Relaxed structures: Fm-3m LiI(100) on P63mc CdS(10-10)

5 cells of LiI(100) on 3 of CdS(10-10), with [011] along [1-210]; the film is strained by −1.7% and −3.9% in the plane and +2.2% along its normal. The learned potential PET-MAD placed the film on the substrate, for up to three pairs of terminations. DFT then relaxed up to 6 Å on each side of the interface, with the rest of the substrate held and the rest of the film rigid, and the same atoms of each slab alone.

The interface (36 Cd, 35 I, 35 Li and 36 S atoms), relaxed in r2SCAN+rVV10:
142
Lattice="4.1492 0 0 0 20.2823 0 0 0 56" pbc="T T F"
S 2.075 4.019 7.5
S 2.075 10.78 7.5
S 2.075 17.541 7.5
Cd 2.078 6.305 8.252
Cd 2.078 13.066 8.252
Cd 2.078 19.826 8.252
Cd 0 3.365 8.74
Cd 0 10.125 8.74
Cd 0 16.886 8.74
S 0.002 0.775 8.888
S 0.002 7.536 8.888
S 0.002 14.296 8.888
S 0 4.176 11.205
S 0 10.937 11.205
S 0 17.698 11.205
Cd 0 6.713 11.308
Cd 0 13.474 11.308
Cd 0 20.235 11.308
S 2.075 0.842 12.432
Cd 2.075 3.383 12.432
S 2.075 7.603 12.432
Cd 2.075 10.144 12.432
S 2.075 14.364 12.432
Cd 2.075 16.905 12.432
Cd 2.075 0.003 14.827
S 2.075 4.223 14.827
Cd 2.075 6.763 14.827
S 2.075 10.984 14.827
Cd 2.075 13.524 14.827
S 2.075 17.744 14.827
S 0 0.842 16.025
Cd 0 3.383 16.025
S 0 7.603 16.025
Cd 0 10.144 16.025
S 0 14.364 16.025
Cd 0 16.905 16.025
Cd 0 0.003 18.421
S 0 4.223 18.421
Cd 0 6.763 18.421
S 0 10.984 18.421
Cd 0 13.524 18.421
S 0 17.744 18.421
S 2.075 0.842 19.618
Cd 2.075 3.383 19.618
S 2.075 7.603 19.618
Cd 2.075 10.144 19.618
S 2.075 14.364 19.618
Cd 2.075 16.905 19.618
Cd 2.075 0.003 22.014
S 2.075 4.223 22.014
Cd 2.075 6.763 22.014
S 2.075 10.984 22.014
Cd 2.075 13.524 22.014
S 2.075 17.744 22.014
S 4.147 0.826 23.231
Cd 4.148 3.363 23.158
S 4.147 7.601 23.184
Cd 0.001 10.16 23.212
S 4.146 14.344 23.203
Cd 0.001 16.876 23.19
S 4.134 4.254 25.57
Cd 4.118 6.875 25.615
S 0.005 10.988 25.6
Cd 4.13 13.569 25.63
S 0.063 17.657 25.598
Cd 4.118 20.181 25.622
Cd 2.063 3.068 26.218
Cd 2.083 10.024 26.679
S 2.041 0.721 26.808
S 2.043 7.511 26.822
Cd 2.137 16.787 26.772
S 2.055 14.296 26.861
Li 1.933 13.146 28.919
Li 1.926 0.504 29.181
Li 1.946 7.751 29.195
I 2.545 18.113 29.305
I 2.129 10.514 29.489
I 4.02 2.178 30.042
I 4.026 6.196 30.194
I 4.028 14.232 30.391
Li 1.942 4.223 30.522
Li 1.927 15.955 30.669
Li 4.002 2.066 33.143
I 1.924 0.058 33.163
Li 4.011 6.309 33.173
I 1.93 4.128 33.286
I 1.93 8.233 33.265
Li 4.008 14.113 33.32
I 1.912 16.36 33.341
Li 4.001 10.222 33.447
I 1.93 12.22 33.353
Li 4.001 18.421 33.493
Li 1.919 0.086 36.309
I 3.994 2.114 36.309
Li 1.919 4.142 36.309
I 3.994 6.17 36.309
Li 1.919 8.199 36.309
I 3.994 10.227 36.309
Li 1.919 12.255 36.309
I 3.994 14.283 36.309
Li 1.919 16.311 36.309
I 3.994 18.34 36.309
I 1.919 0.086 39.36
Li 3.994 2.114 39.36
I 1.919 4.142 39.36
Li 3.994 6.17 39.36
I 1.919 8.199 39.36
Li 3.994 10.227 39.36
I 1.919 12.255 39.36
Li 3.994 14.283 39.36
I 1.919 16.311 39.36
Li 3.994 18.34 39.36
Li 1.919 0.086 42.41
I 3.994 2.114 42.41
Li 1.919 4.142 42.41
I 3.994 6.17 42.41
Li 1.919 8.199 42.41
I 3.994 10.227 42.41
Li 1.919 12.255 42.41
I 3.994 14.283 42.41
Li 1.919 16.311 42.41
I 3.994 18.34 42.41
I 1.91 0.082 45.376
I 1.91 4.138 45.376
I 1.91 8.194 45.376
I 1.91 12.251 45.376
I 1.91 16.307 45.376
Li 3.987 2.114 45.562
Li 3.987 6.171 45.562
Li 3.987 10.227 45.562
Li 3.987 14.284 45.562
Li 3.987 18.34 45.562
Li 1.93 0.086 48.196
Li 1.93 4.142 48.196
Li 1.93 8.198 48.196
Li 1.93 12.255 48.196
Li 1.93 16.311 48.196
I 4.006 2.111 48.5
I 4.006 6.167 48.5
I 4.006 10.224 48.5
I 4.006 14.28 48.5
I 4.006 18.337 48.5

The strained slab of Fm-3m LiI(100) alone (35 I and 35 Li atoms), relaxed in r2SCAN+rVV10:
70
Lattice="4.1492 0 0 0 20.2823 0 0 0 32" pbc="T T F"
I 3.999 2.109 6.845
I 3.998 6.165 6.845
I 4.013 10.23 6.848
I 3.987 14.282 6.847
I 4.005 18.341 6.85
Li 1.92 0.084 7.175
Li 1.923 4.139 7.174
Li 1.933 8.199 7.169
Li 1.941 12.247 7.163
Li 1.927 16.305 7.171
Li 3.996 2.114 9.781
Li 3.998 6.169 9.786
Li 4.001 10.228 9.789
Li 3.995 14.286 9.776
Li 3.994 18.341 9.783
I 1.921 0.086 9.984
I 1.923 4.14 9.984
I 1.927 8.195 9.986
I 1.925 12.252 9.984
I 1.92 16.309 9.983
Li 1.919 0.086 12.963
I 3.994 2.114 12.963
Li 1.919 4.142 12.963
I 3.994 6.17 12.963
Li 1.919 8.199 12.963
I 3.994 10.227 12.963
Li 1.919 12.255 12.963
I 3.994 14.283 12.963
Li 1.919 16.311 12.963
I 3.994 18.34 12.963
I 1.919 0.086 16.014
Li 3.994 2.114 16.014
I 1.919 4.142 16.014
Li 3.994 6.17 16.014
I 1.919 8.199 16.014
Li 3.994 10.227 16.014
I 1.919 12.255 16.014
Li 3.994 14.283 16.014
I 1.919 16.311 16.014
Li 3.994 18.34 16.014
Li 1.919 0.086 19.065
I 3.994 2.114 19.065
Li 1.919 4.142 19.065
I 3.994 6.17 19.065
Li 1.919 8.199 19.065
I 3.994 10.227 19.065
Li 1.919 12.255 19.065
I 3.994 14.283 19.065
Li 1.919 16.311 19.065
I 3.994 18.34 19.065
I 1.91 0.082 22.031
I 1.91 4.138 22.031
I 1.91 8.194 22.031
I 1.91 12.251 22.031
I 1.91 16.307 22.031
Li 3.987 2.114 22.216
Li 3.987 6.171 22.216
Li 3.987 10.227 22.216
Li 3.987 14.284 22.216
Li 3.987 18.34 22.216
Li 1.93 0.086 24.851
Li 1.93 4.142 24.851
Li 1.93 8.198 24.851
Li 1.93 12.255 24.851
Li 1.93 16.311 24.851
I 4.006 2.111 25.155
I 4.006 6.167 25.155
I 4.006 10.224 25.155
I 4.006 14.28 25.155
I 4.006 18.337 25.155
